Relaxed point defects in Zr12N23Li23 (R3)

Each is one defect in a periodic cell, named by the atoms that it adds and removes. Nearby atoms may have rearranged, and its site needn't be the most stable one. Unless it was free, the lattice is the bulk crystal's, which may come from another functional.

One N vacancy (Li46N45Zr24), relaxed in r2SCAN:
115
Lattice="5.6913 9.8576 0 0 -19.7153 0 5.6913 3.2859 -10.8119" pbc="T T T"
Zr 7.637 -6.577 -10.716
Zr 7.572 0.027 -10.748
Zr 7.565 6.528 -10.715
N 5.689 -9.862 -9.654
N 5.682 -13.175 -9.61
N 8.566 -8.212 -9.609
N 5.711 -6.575 -9.602
N 8.574 -4.907 -9.607
N 5.696 -3.287 -9.595
N 8.529 -1.629 -9.613
N 5.665 0.022 -9.605
N 8.519 1.658 -9.612
N 8.541 4.887 -9.608
N 8.531 8.196 -9.602
Li 6.61 -11.471 -8.766
Li 6.631 -8.264 -8.767
Li 9.507 -3.264 -8.752
Li 9.513 -0.001 -8.78
Li 9.478 3.272 -8.764
Li 9.455 9.884 -8.762
Li 6.625 -4.902 -8.717
Li 6.642 -1.658 -8.729
Li 6.593 1.755 -8.707
Li 9.518 6.563 -8.719
Li 9.761 -6.63 -8.577
Li 6.521 4.684 -8.584
Li 5.771 -13.135 -7.516
Li 5.673 -9.855 -7.487
Li 8.474 -8.163 -7.497
Li 5.715 -6.625 -7.518
Li 8.537 -4.998 -7.543
Li 5.694 -3.264 -7.452
Li 8.543 -1.577 -7.503
Li 5.689 -0.043 -7.54
Li 8.602 1.585 -7.512
Li 8.497 4.965 -7.523
Li 8.501 8.208 -7.519
N 3.803 -13.149 -6.652
N 3.717 -16.437 -6.571
N 6.644 -11.482 -6.632
N 3.805 -9.865 -6.611
N 6.614 -8.233 -6.614
N 3.777 -6.561 -6.634
N 6.624 -4.918 -6.619
N 3.821 -3.275 -6.605
N 6.639 -1.652 -6.602
N 3.798 0.022 -6.639
N 6.691 4.981 -6.571
Zr 4.707 -5.003 -5.518
Zr 7.698 -3.304 -5.51
Zr 4.698 -1.54 -5.491
Zr 4.794 4.897 -5.506
Zr 4.784 -11.514 -5.417
Zr 7.544 -9.839 -5.424
Zr 4.714 -8.252 -5.404
Zr 4.619 1.704 -5.415
Zr 7.592 3.365 -5.405
Zr 7.546 -6.52 -5.334
Zr 7.599 -0.103 -5.267
Zr 7.627 6.597 -5.342
N 5.692 3.288 -4.261
N 2.817 -14.758 -4.201
N 2.839 -11.539 -4.175
N 5.695 -9.854 -4.185
N 2.823 -8.236 -4.208
N 5.665 -6.544 -4.19
N 2.857 -4.96 -4.193
N 2.875 -1.631 -4.193
N 5.681 -0.014 -4.215
N 2.86 1.663 -4.17
N 5.708 6.577 -4.194
Li 6.605 1.669 -3.403
Li 3.793 -13.176 -3.344
Li 3.848 -9.858 -3.299
Li 6.629 -8.241 -3.315
Li 3.807 -6.568 -3.327
Li 3.809 -0.011 -3.323
Li 3.825 3.34 -3.339
Li 6.6 4.921 -3.339
Li 6.625 8.242 -3.32
Li 6.543 -4.745 -3.205
Li 4.008 -3.31 -3.2
Li 6.501 -1.871 -3.173
Li 2.82 -14.858 -2.081
Li 2.801 -11.455 -2.113
Li 2.779 -8.232 -2.103
Li 5.765 -6.562 -2.113
Li 2.784 -4.895 -2.095
Li 2.826 -1.711 -2.122
Li 5.786 0.029 -2.096
Li 2.874 1.701 -2.096
Li 5.701 3.273 -2.072
Li 5.721 6.545 -2.1
Li 5.699 -9.856 -2.036
N 0.947 -18.099 -1.195
N 0.979 -14.85 -1.172
N 3.789 -13.148 -1.235
N 0.99 -11.446 -1.171
N 3.821 -9.855 -1.194
N 0.946 -8.192 -1.205
N 3.798 -6.573 -1.237
N 0.93 -4.945 -1.212
N 3.729 -3.286 -1.182
N 0.932 -1.626 -1.205
N 3.805 -0.007 -1.237
N 3.822 3.279 -1.207
Zr 1.846 -13.175 -0.098
Zr 4.685 -11.588 -0.105
Zr 4.694 -8.12 -0.092
Zr 4.746 -4.873 -0.105
Zr 4.793 -1.671 -0.098
Zr 2.005 -0.007 -0.109
Zr 1.88 -6.542 -0.001
Zr 4.787 1.642 -0.006
Zr 4.722 4.894 -0.001
